Relaxed structures from a DFT study of Ni(PF3)4 adsorbed on Al/Ni-terminated NiAl(110) precovered with 21.9 Ni per nm²

They can include metastable forms and reference structures, such as a clean host or a free molecule. Learned potentials proposed many of the starting structures, and made any amorphous part.

A slab (Al56F12Ni93P4), relaxed in rev-vdW-DF2 with the first 56 atoms held:
165
Lattice="14.112 0 0 -4.704 11.6418 0 0 0 30" pbc="T T F"
Ni 0 0 6
Ni 7.056 0 6
Al 4.704 0.832 6
Al 11.76 0.832 6
Ni 2.352 1.663 6
Ni 9.408 1.663 6
Al 0 2.495 6
Al 7.056 2.495 6
Ni 4.704 3.326 6
Ni 11.76 3.326 6
Al 2.352 4.158 6
Al 9.408 4.158 6
Ni 0 4.989 6
Ni 7.056 4.989 6
Al -2.352 5.821 6
Al 4.704 5.821 6
Ni 2.352 6.652 6
Ni 9.408 6.652 6
Al 0 7.484 6
Al 7.056 7.484 6
Ni -2.352 8.316 6
Ni 4.704 8.316 6
Al 2.352 9.147 6
Al 9.408 9.147 6
Ni 0 9.979 6
Ni 7.056 9.979 6
Al -2.352 10.81 6
Al 4.704 10.81 6
Ni 3.528 0 8.037
Ni 10.584 0 8.037
Al 1.176 0.832 8.037
Al 8.232 0.832 8.037
Ni 5.88 1.663 8.037
Ni 12.936 1.663 8.037
Al 3.528 2.495 8.037
Al 10.584 2.495 8.037
Ni 1.176 3.326 8.037
Ni 8.232 3.326 8.037
Al -1.176 4.158 8.037
Al 5.88 4.158 8.037
Ni 3.528 4.989 8.037
Ni 10.584 4.989 8.037
Al 1.176 5.821 8.037
Al 8.232 5.821 8.037
Ni -1.176 6.652 8.037
Ni 5.88 6.652 8.037
Al 3.528 7.484 8.037
Al 10.584 7.484 8.037
Ni 1.176 8.316 8.037
Ni 8.232 8.316 8.037
Al -1.176 9.147 8.037
Al 5.88 9.147 8.037
Ni -3.528 9.979 8.037
Ni 3.528 9.979 8.037
Al 1.176 10.81 8.037
Al 8.232 10.81 8.037
Al -0.036 2.454 10.046
Al 7.02 2.454 10.046
Ni 4.704 3.33 10.015
Ni 11.759 3.33 10.015
Al 2.383 4.195 10.035
Al 9.438 4.194 10.035
Al -0.014 7.472 10.048
Al 7.041 7.471 10.049
Al -2.338 10.822 10.046
Al 4.719 10.822 10.047
Ni 0.021 0.002 10.123
Ni 7.078 0.002 10.122
Al 4.725 0.825 10.061
Al 11.78 0.824 10.062
Ni 2.323 1.654 10.077
Ni 9.379 1.653 10.077
Ni 0.029 4.998 10.076
Ni 7.084 4.998 10.077
Al 4.689 5.835 10.058
Al 11.744 5.834 10.056
Ni 2.33 6.648 10.131
Ni 9.386 6.648 10.131
Ni -2.328 8.345 10.128
Ni 4.729 8.345 10.128
Al 2.353 9.145 10.064
Al 9.408 9.144 10.064
Ni 7.03 9.95 10.118
Ni -0.026 9.95 10.117
Ni 1.176 3.331 11.848
Ni 8.232 3.332 11.85
Ni 3.541 0.016 11.992
Ni 10.597 0.015 11.995
Al 3.514 2.51 12.002
Al 10.57 2.508 12.003
Al -1.158 4.142 12.001
Al 5.899 4.144 12.004
Ni -1.191 6.645 11.996
Ni 5.865 6.646 12
Ni 1.143 8.215 11.985
Ni 8.197 8.215 11.986
Ni -3.497 10.079 11.982
Ni 3.561 10.079 11.983
Ni 5.841 1.632 12.148
Ni 12.898 1.631 12.148
Ni 3.566 4.998 12.096
Ni 10.622 4.997 12.094
Al 3.529 7.544 12.11
Al 10.583 7.543 12.109
Al 1.172 10.74 12.089
Al 8.226 10.74 12.09
Al 1.188 0.928 12.35
Al 8.244 0.927 12.351
Al 1.175 5.735 12.37
Al 8.232 5.735 12.37
Al -1.18 9.149 12.43
Al 5.877 9.149 12.435
Ni 4.705 3.338 13.896
Ni 11.761 3.336 13.895
Ni 0.015 3.278 13.974
Ni 7.072 3.279 13.976
Ni 2.332 3.4 13.966
Ni 9.387 3.399 13.967
Ni 3.498 1.413 14.127
Ni 10.554 1.413 14.131
Ni -1.149 5.271 14.114
Ni 5.907 5.271 14.123
Ni 2.312 7.16 14.095
Ni 9.367 7.161 14.096
Ni -0.005 7.26 14.061
Ni 7.052 7.258 14.066
Ni -2.35 11.07 14.054
Ni -0.016 11.123 14.137
Ni 4.705 11.071 14.059
Ni 7.041 11.124 14.142
Ni 2.383 11.19 14.056
Ni 9.439 11.191 14.056
Ni -2.333 7.219 14.155
Ni 4.722 7.218 14.159
Ni -3.54 9.132 14.177
Ni 3.516 9.131 14.18
Ni 1.183 9.208 14.167
Ni 8.239 9.209 14.168
Ni 3.542 5.266 14.543
Ni 10.598 5.266 14.536
Ni 5.859 1.428 14.621
Ni 12.915 1.428 14.624
Ni 1.225 1.435 14.716
Ni 8.281 1.434 14.717
Ni 1.126 5.249 14.718
Ni 8.183 5.249 14.719
Ni -1.174 9.171 14.771
Ni 5.883 9.171 14.772
F 10.076 9.222 17.413
F 1.578 9.495 17.442
F -2.262 6.411 17.513
F 0.128 6.533 17.557
F -2.977 11.364 17.551
F 0.312 11.525 17.559
P -3.011 9.993 18.332
P 0.474 10.166 18.347
P -1.114 7.066 18.376
Ni -1.222 9.082 18.946
F -1.08 5.987 19.532
F -4.028 10.422 19.465
F 1.43 10.697 19.488
P -1.235 9.107 21.048
F -2.4 8.375 21.818
F -0.017 8.483 21.831
F -1.301 10.492 21.799

A slab (Al56F12Ni93P4, net moment 5.8 μB), relaxed in rev-vdW-DF2 with the first 56 atoms held:
165
Lattice="14.112 0 0 -4.704 11.6418 0 0 0 30" pbc="T T F"
Ni 0 0 6
Ni 7.056 0 6
Al 4.704 0.832 6
Al 11.76 0.832 6
Ni 2.352 1.663 6
Ni 9.408 1.663 6
Al 0 2.495 6
Al 7.056 2.495 6
Ni 4.704 3.326 6
Ni 11.76 3.326 6
Al 2.352 4.158 6
Al 9.408 4.158 6
Ni 0 4.989 6
Ni 7.056 4.989 6
Al -2.352 5.821 6
Al 4.704 5.821 6
Ni 2.352 6.652 6
Ni 9.408 6.652 6
Al 0 7.484 6
Al 7.056 7.484 6
Ni -2.352 8.316 6
Ni 4.704 8.316 6
Al 2.352 9.147 6
Al 9.408 9.147 6
Ni 0 9.979 6
Ni 7.056 9.979 6
Al -2.352 10.81 6
Al 4.704 10.81 6
Ni 3.528 0 8.037
Ni 10.584 0 8.037
Al 1.176 0.832 8.037
Al 8.232 0.832 8.037
Ni 5.88 1.663 8.037
Ni 12.936 1.663 8.037
Al 3.528 2.495 8.037
Al 10.584 2.495 8.037
Ni 1.176 3.326 8.037
Ni 8.232 3.326 8.037
Al -1.176 4.158 8.037
Al 5.88 4.158 8.037
Ni 3.528 4.989 8.037
Ni 10.584 4.989 8.037
Al 1.176 5.821 8.037
Al 8.232 5.821 8.037
Ni -1.176 6.652 8.037
Ni 5.88 6.652 8.037
Al 3.528 7.484 8.037
Al 10.584 7.484 8.037
Ni 1.176 8.316 8.037
Ni 8.232 8.316 8.037
Al -1.176 9.147 8.037
Al 5.88 9.147 8.037
Ni -3.528 9.979 8.037
Ni 3.528 9.979 8.037
Al 1.176 10.81 8.037
Al 8.232 10.81 8.037
Al -0.035 2.453 10.041
Al 7.021 2.454 10.042
Ni 4.704 3.326 10.012
Ni 11.76 3.324 10.012
Al 2.389 4.201 10.046
Al 9.444 4.199 10.044
Al -0.016 7.47 10.045
Al 7.041 7.47 10.046
Al -2.337 10.824 10.047
Al 4.72 10.824 10.046
Ni 0.022 0.003 10.128
Ni 7.079 0.004 10.127
Al 4.723 0.821 10.061
Al 11.778 0.82 10.061
Ni 2.325 1.657 10.076
Ni 9.38 1.656 10.076
Ni 0.028 4.996 10.076
Ni 7.084 4.996 10.076
Al 4.684 5.83 10.063
Al 11.739 5.83 10.061
Ni 9.386 6.649 10.125
Ni 2.33 6.651 10.123
Ni -2.327 8.345 10.12
Ni 4.731 8.346 10.118
Al 2.352 9.149 10.063
Al 9.408 9.148 10.064
Ni -0.025 9.949 10.122
Ni 7.031 9.948 10.122
Ni 1.175 3.324 11.845
Ni 8.232 3.324 11.846
Ni 3.544 0.01 11.997
Ni 10.599 0.01 11.998
Al 3.512 2.513 12
Al 10.568 2.511 12.001
Al -1.162 4.139 11.999
Al 5.895 4.139 12
Ni -1.193 6.639 11.993
Ni 5.867 6.639 11.995
Ni 1.141 8.213 11.979
Ni 8.196 8.211 11.983
Ni -3.492 10.081 11.984
Ni 3.565 10.085 11.984
Ni 5.839 1.637 12.132
Ni 12.895 1.637 12.13
Ni 10.626 5.02 12.145
Al 3.531 7.559 12.089
Al 10.585 7.556 12.093
Al 1.176 10.742 12.099
Al 8.231 10.74 12.099
Ni 3.571 5.025 12.155
Al 1.185 0.922 12.362
Al 8.241 0.925 12.367
Al 1.163 5.727 12.35
Al 8.22 5.724 12.36
Al -1.175 9.146 12.431
Al 5.881 9.147 12.432
Ni 4.705 3.322 13.896
Ni 11.76 3.322 13.895
Ni 0.019 3.256 13.965
Ni 7.075 3.255 13.966
Ni 2.335 3.388 13.966
Ni 9.391 3.387 13.969
Ni 3.5 1.393 14.119
Ni 10.555 1.393 14.123
Ni -1.145 5.249 14.12
Ni 5.911 5.248 14.122
Ni 2.319 7.113 14.056
Ni 9.375 7.115 14.066
Ni -2.337 7.184 14.14
Ni -0.001 7.234 14.054
Ni 4.719 7.184 14.138
Ni 7.054 7.234 14.062
Ni -2.348 11.047 14.062
Ni 4.706 11.048 14.065
Ni -0.014 11.095 14.149
Ni 7.04 11.094 14.149
Ni 2.388 11.162 14.077
Ni 9.444 11.159 14.076
Ni -3.539 9.101 14.171
Ni 3.518 9.101 14.168
Ni 1.189 9.178 14.167
Ni 8.244 9.178 14.175
Ni 5.86 1.405 14.606
Ni 12.916 1.404 14.598
Ni 3.55 5.234 14.628
Ni 10.606 5.234 14.623
Ni 1.23 1.415 14.722
Ni 8.285 1.416 14.732
Ni 1.123 5.226 14.723
Ni 8.179 5.226 14.728
Ni -1.175 9.139 14.768
Ni 5.878 9.138 14.77
F -0.705 2.885 17.55
F 3.86 4.792 17.512
F -1.801 5.012 17.474
F 2.276 7.717 17.458
F 2.592 2.762 17.553
F -0.113 7.816 17.567
P 2.731 4.1 18.379
P -0.75 4.238 18.362
P 1.098 7.186 18.361
Ni 1.029 5.175 18.965
F 3.668 3.543 19.525
F 12.369 3.767 19.499
F 1.194 8.278 19.5
P 1.022 5.185 21.067
F 0.942 3.813 21.842
F 2.249 5.808 21.836
F -0.132 5.943 21.828

A slab (Al56F12Ni93P4), relaxed in rev-vdW-DF2 with the first 56 atoms held:
165
Lattice="14.112 0 0 -4.704 11.6418 0 0 0 30" pbc="T T F"
Ni 0 0 6
Ni 7.056 0 6
Al 4.704 0.832 6
Al 11.76 0.832 6
Ni 2.352 1.663 6
Ni 9.408 1.663 6
Al 0 2.495 6
Al 7.056 2.495 6
Ni 4.704 3.326 6
Ni 11.76 3.326 6
Al 2.352 4.158 6
Al 9.408 4.158 6
Ni 0 4.989 6
Ni 7.056 4.989 6
Al -2.352 5.821 6
Al 4.704 5.821 6
Ni 2.352 6.652 6
Ni 9.408 6.652 6
Al 0 7.484 6
Al 7.056 7.484 6
Ni -2.352 8.316 6
Ni 4.704 8.316 6
Al 2.352 9.147 6
Al 9.408 9.147 6
Ni 0 9.979 6
Ni 7.056 9.979 6
Al -2.352 10.81 6
Al 4.704 10.81 6
Ni 3.528 0 8.037
Ni 10.584 0 8.037
Al 1.176 0.832 8.037
Al 8.232 0.832 8.037
Ni 5.88 1.663 8.037
Ni 12.936 1.663 8.037
Al 3.528 2.495 8.037
Al 10.584 2.495 8.037
Ni 1.176 3.326 8.037
Ni 8.232 3.326 8.037
Al -1.176 4.158 8.037
Al 5.88 4.158 8.037
Ni 3.528 4.989 8.037
Ni 10.584 4.989 8.037
Al 1.176 5.821 8.037
Al 8.232 5.821 8.037
Ni -1.176 6.652 8.037
Ni 5.88 6.652 8.037
Al 3.528 7.484 8.037
Al 10.584 7.484 8.037
Ni 1.176 8.316 8.037
Ni 8.232 8.316 8.037
Al -1.176 9.147 8.037
Al 5.88 9.147 8.037
Ni -3.528 9.979 8.037
Ni 3.528 9.979 8.037
Al 1.176 10.81 8.037
Al 8.232 10.81 8.037
Al -0.039 2.452 10.05
Al 7.019 2.453 10.047
Ni 4.704 3.333 10.014
Ni 11.759 3.333 10.013
Al 2.382 4.194 10.031
Al 9.436 4.192 10.03
Al -0.014 7.472 10.05
Al 7.042 7.471 10.048
Al -2.337 10.821 10.047
Al 4.717 10.821 10.046
Ni 0.022 0.001 10.12
Ni 7.077 0.001 10.121
Al 4.725 0.826 10.061
Al 11.782 0.826 10.063
Ni 2.323 1.653 10.077
Ni 9.379 1.652 10.076
Ni 0.029 4.998 10.076
Ni 7.085 4.998 10.076
Al 4.69 5.837 10.056
Al 11.747 5.837 10.055
Ni 2.331 6.648 10.134
Ni 9.387 6.646 10.135
Ni -2.328 8.345 10.134
Ni 4.728 8.345 10.132
Al 2.353 9.143 10.065
Al 9.41 9.142 10.065
Ni 7.03 9.949 10.114
Ni -0.025 9.951 10.117
Ni 1.177 3.335 11.847
Ni 8.231 3.333 11.847
Ni 3.544 0.016 11.992
Ni 10.596 0.015 11.99
Al 3.517 2.51 11.999
Al 10.572 2.507 11.999
Al -1.155 4.144 12.001
Al 5.901 4.148 12.003
Ni -1.191 6.65 12.001
Ni 5.867 6.649 12.002
Ni 1.142 8.217 11.989
Ni 8.197 8.211 11.986
Ni -3.497 10.077 11.984
Ni 3.559 10.078 11.984
Ni 3.565 4.992 12.08
Ni 10.623 4.987 12.075
Al 3.527 7.54 12.117
Al 10.582 7.538 12.12
Al 1.171 10.741 12.09
Al 8.226 10.735 12.082
Ni 5.843 1.632 12.154
Ni 12.897 1.621 12.169
Al 1.194 0.93 12.341
Al 8.245 0.928 12.345
Al 1.178 5.739 12.376
Al 8.238 5.736 12.38
Al 5.875 9.149 12.434
Al -1.181 9.15 12.438
Ni 4.707 3.345 13.893
Ni 11.764 3.343 13.892
Ni 0.015 3.286 13.973
Ni 7.072 3.289 13.977
Ni 2.332 3.409 13.957
Ni 9.387 3.408 13.958
Ni 9.437 11.21 14.042
Ni 3.501 1.423 14.124
Ni 10.556 1.423 14.127
Ni -1.148 5.281 14.115
Ni 5.909 5.281 14.122
Ni 2.311 7.176 14.109
Ni 9.366 7.18 14.116
Ni -0.004 7.27 14.068
Ni 7.054 7.269 14.069
Ni -2.349 11.081 14.053
Ni -0.013 11.136 14.141
Ni 4.707 11.082 14.055
Ni 7.045 11.141 14.132
Ni 2.383 11.203 14.055
Ni -2.331 7.234 14.168
Ni 4.726 7.232 14.165
Ni -3.541 9.147 14.187
Ni 3.517 9.144 14.186
Ni 1.184 9.221 14.169
Ni 8.239 9.225 14.159
Ni 3.542 5.279 14.515
Ni 10.596 5.28 14.503
Ni 5.86 1.44 14.633
Ni 1.227 1.444 14.708
Ni 8.283 1.444 14.711
Ni 12.914 1.442 14.656
Ni 1.128 5.258 14.719
Ni 8.185 5.259 14.723
Ni -1.17 9.186 14.776
Ni 5.887 9.187 14.77
F 11.25 3.772 17.43
F 10.151 1.646 17.497
F 1.682 2.031 17.526
F 9.607 10.72 17.49
F 0.379 4.036 17.606
F 7.222 10.541 17.601
P 11.202 2.478 18.332
P 0.55 2.691 18.416
P 8.411 11.213 18.393
Ni 12.981 1.58 18.99
F 10.209 3.026 19.434
F 8.545 10.126 19.534
F 1.489 3.25 19.558
P 12.929 1.585 21.091
F 11.763 0.827 21.833
F 0.03 0.973 21.891
F 12.827 2.961 21.854

A slab (Al56F12Ni93P4, net moment 6 μB), relaxed in rev-vdW-DF2 with the first 56 atoms held:
165
Lattice="14.112 0 0 -4.704 11.6418 0 0 0 30" pbc="T T F"
Ni 0 0 6
Ni 7.056 0 6
Al 4.704 0.832 6
Al 11.76 0.832 6
Ni 2.352 1.663 6
Ni 9.408 1.663 6
Al 0 2.495 6
Al 7.056 2.495 6
Ni 4.704 3.326 6
Ni 11.76 3.326 6
Al 2.352 4.158 6
Al 9.408 4.158 6
Ni 0 4.989 6
Ni 7.056 4.989 6
Al -2.352 5.821 6
Al 4.704 5.821 6
Ni 2.352 6.652 6
Ni 9.408 6.652 6
Al 0 7.484 6
Al 7.056 7.484 6
Ni -2.352 8.316 6
Ni 4.704 8.316 6
Al 2.352 9.147 6
Al 9.408 9.147 6
Ni 0 9.979 6
Ni 7.056 9.979 6
Al -2.352 10.81 6
Al 4.704 10.81 6
Ni 3.528 0 8.037
Ni 10.584 0 8.037
Al 1.176 0.832 8.037
Al 8.232 0.832 8.037
Ni 5.88 1.663 8.037
Ni 12.936 1.663 8.037
Al 3.528 2.495 8.037
Al 10.584 2.495 8.037
Ni 1.176 3.326 8.037
Ni 8.232 3.326 8.037
Al -1.176 4.158 8.037
Al 5.88 4.158 8.037
Ni 3.528 4.989 8.037
Ni 10.584 4.989 8.037
Al 1.176 5.821 8.037
Al 8.232 5.821 8.037
Ni -1.176 6.652 8.037
Ni 5.88 6.652 8.037
Al 3.528 7.484 8.037
Al 10.584 7.484 8.037
Ni 1.176 8.316 8.037
Ni 8.232 8.316 8.037
Al -1.176 9.147 8.037
Al 5.88 9.147 8.037
Ni -3.528 9.979 8.037
Ni 3.528 9.979 8.037
Al 1.176 10.81 8.037
Al 8.232 10.81 8.037
Al -0.036 2.452 10.044
Al 7.02 2.452 10.043
Ni 4.705 3.327 10.011
Ni 11.76 3.327 10.011
Al 2.388 4.2 10.042
Al 9.444 4.2 10.044
Al -0.015 7.47 10.046
Al 7.04 7.469 10.046
Al -2.336 10.824 10.046
Al 4.719 10.824 10.046
Ni 0.023 0.002 10.125
Ni 7.078 0.002 10.125
Al 4.724 0.822 10.061
Al 11.78 0.822 10.062
Ni 2.325 1.657 10.075
Ni 9.381 1.657 10.075
Ni 0.028 4.996 10.076
Ni 7.084 4.995 10.076
Al 4.685 5.831 10.061
Al 11.741 5.831 10.062
Ni 2.33 6.649 10.127
Ni 9.386 6.649 10.127
Ni -2.326 8.346 10.121
Ni 4.729 8.346 10.121
Al 2.352 9.146 10.064
Al 9.408 9.146 10.063
Ni -0.025 9.948 10.12
Ni 7.03 9.947 10.118
Ni 1.177 3.327 11.844
Ni 8.231 3.326 11.845
Ni 3.546 0.012 11.994
Ni 10.599 0.012 11.994
Al 3.515 2.514 11.998
Al 10.57 2.514 11.999
Al -1.16 4.138 11.999
Al 5.896 4.14 12.002
Ni -1.191 6.641 11.997
Ni 5.865 6.64 11.997
Ni 1.14 8.211 11.984
Ni 8.195 8.207 11.981
Ni -3.491 10.081 11.982
Ni 3.564 10.082 11.983
Ni 5.839 1.632 12.142
Ni 12.894 1.628 12.146
Ni 3.57 5.019 12.136
Ni 10.628 5.02 12.142
Al 3.529 7.555 12.097
Al 10.585 7.556 12.097
Al 1.175 10.737 12.095
Al 8.23 10.735 12.09
Al 1.19 0.926 12.355
Al 8.244 0.926 12.358
Al 1.165 5.726 12.364
Al 8.222 5.724 12.364
Al -1.175 9.147 12.431
Al 5.88 9.146 12.428
Ni 4.705 3.328 13.899
Ni 11.762 3.327 13.897
Ni 0.018 3.26 13.965
Ni 7.075 3.262 13.968
Ni 2.335 3.397 13.961
Ni 9.391 3.396 13.963
Ni 3.501 1.4 14.116
Ni 10.557 1.401 14.118
Ni -1.146 5.255 14.119
Ni 5.91 5.255 14.125
Ni 2.319 7.126 14.072
Ni 9.375 7.124 14.071
Ni -2.337 7.194 14.146
Ni -0.002 7.242 14.063
Ni 4.72 7.194 14.146
Ni 7.056 7.241 14.062
Ni -2.348 11.054 14.056
Ni -0.013 11.104 14.144
Ni 4.708 11.056 14.059
Ni 7.044 11.107 14.138
Ni 2.387 11.174 14.067
Ni 9.441 11.176 14.059
Ni -3.54 9.111 14.173
Ni 3.517 9.111 14.173
Ni 1.189 9.187 14.172
Ni 8.245 9.188 14.164
Ni 5.86 1.414 14.621
Ni 12.916 1.415 14.63
Ni 3.55 5.243 14.615
Ni 10.607 5.242 14.62
Ni 1.231 1.421 14.718
Ni 8.287 1.423 14.724
Ni 1.123 5.233 14.73
Ni 8.18 5.232 14.732
Ni -1.175 9.149 14.77
Ni 5.883 9.15 14.765
F 10.153 1.629 17.515
F 1.683 1.922 17.538
F 11.281 3.739 17.468
F 9.553 10.633 17.494
F 0.406 3.943 17.617
F 7.168 10.492 17.625
P 11.213 2.438 18.359
P 0.562 2.598 18.43
P 8.374 11.142 18.409
Ni 12.979 1.51 19.011
F 10.226 2.991 19.464
F 8.5 10.051 19.546
F 1.511 3.147 19.568
P 12.934 1.51 21.113
F 11.753 0.775 21.855
F 0.023 0.867 21.907
F 12.864 2.885 21.881
